Relaxed surfaces of Hf8N5Al2Cd2 (P3m1)

Miller indices refer to the conventional cell with roughly a = 3.2 Å, c = 29.3 Å. A slab's termination, or an adsorbate's site, needn't be the most stable one. Unless it was free, the lattice is the bulk crystal's, which may come from another functional.

A (0001) slab (2 Al, 2 Cd, 8 Hf and 5 N atoms), relaxed in r2SCAN with the first 11 atoms held:
17
Lattice="3.1941 0 0 -1.5971 2.7662 0 0 0 41.8851" pbc="T T F"
Hf 0 1.844 12.485
N 0 0 13.85
Hf 1.597 0.922 15.192
N 0 1.844 16.431
Hf 0 0 17.741
Al 1.597 0.922 20.019
Hf 0 0 22.295
N 0 1.844 23.571
Hf 1.597 0.922 24.848
Al 0 0 27.121
Hf 1.597 0.922 29.403
Cd 0 1.844 7.504
Hf 0 0 9.96
N 1.597 0.922 11.236
N 0 1.844 30.686
Hf 0 0 31.931
Cd 1.597 0.922 34.377

A (10-10) slab (8 Al, 8 Cd, 32 Hf and 20 N atoms), relaxed in r2SCAN with the first 39 atoms held:
68
Lattice="3.1941 0 0 0 29.3215 0 0 0 29.7531" pbc="T T F"
Hf 1.597 2.52 12.11
N 1.597 6.466 12.11
N 1.597 13.606 12.11
N 1.597 20.72 12.11
Cd 1.597 26.857 12.11
N 0 1.272 13.032
Hf 0 5.227 13.032
Al 0 10.054 13.032
Hf 0 14.883 13.032
Hf 0 19.438 13.032
Cd 0 24.42 13.032
Hf 1.597 0 13.954
N 1.597 3.885 13.954
Hf 1.597 7.776 13.954
Hf 1.597 12.33 13.954
Al 1.597 17.156 13.954
Hf 1.597 21.959 13.954
Hf 0 2.52 14.877
N 0 6.466 14.877
N 0 13.606 14.877
N 0 20.72 14.877
Cd 0 26.857 14.877
N 1.597 1.272 15.799
Hf 1.597 5.227 15.799
Al 1.597 10.054 15.799
Hf 1.597 14.883 15.799
Hf 1.597 19.438 15.799
Cd 1.597 24.42 15.799
Hf 0 0 16.721
N 0 3.885 16.721
Hf 0 7.776 16.721
Hf 0 12.33 16.721
Al 0 17.156 16.721
Hf 0 21.959 16.721
Hf 1.597 2.52 17.643
N 1.597 6.466 17.643
N 1.597 13.606 17.643
N 1.597 20.72 17.643
Cd 1.597 26.857 17.643
Al 0 10.007 7.892
Hf 1.597 7.682 8.602
Hf 1.597 12.336 8.577
Hf 1.597 21.903 8.63
N 0 20.598 9.245
N 0 6.343 9.31
N 0 13.671 9.275
Hf 1.597 14.828 10.287
Hf 1.597 19.456 10.287
Cd 1.597 24.475 10.344
Hf 1.597 5.208 10.361
Al 1.597 10.034 10.355
N 0 3.778 11.158
Hf 0 7.772 11.214
Hf 0 12.306 11.213
Al 0 17.146 11.227
Hf 0 21.982 11.159
Hf 0 14.861 18.432
Hf 0 19.467 18.436
Hf 0 5.14 18.454
N 0 1.302 18.572
Cd 0 24.358 18.635
Al 1.597 17.161 19.181
Hf 1.597 0.008 19.522
N 1.597 3.969 19.476
Hf 0 2.571 20.307
Cd 0 26.842 20.309
N 1.597 1.46 21.394
Hf 0 0.167 22.056
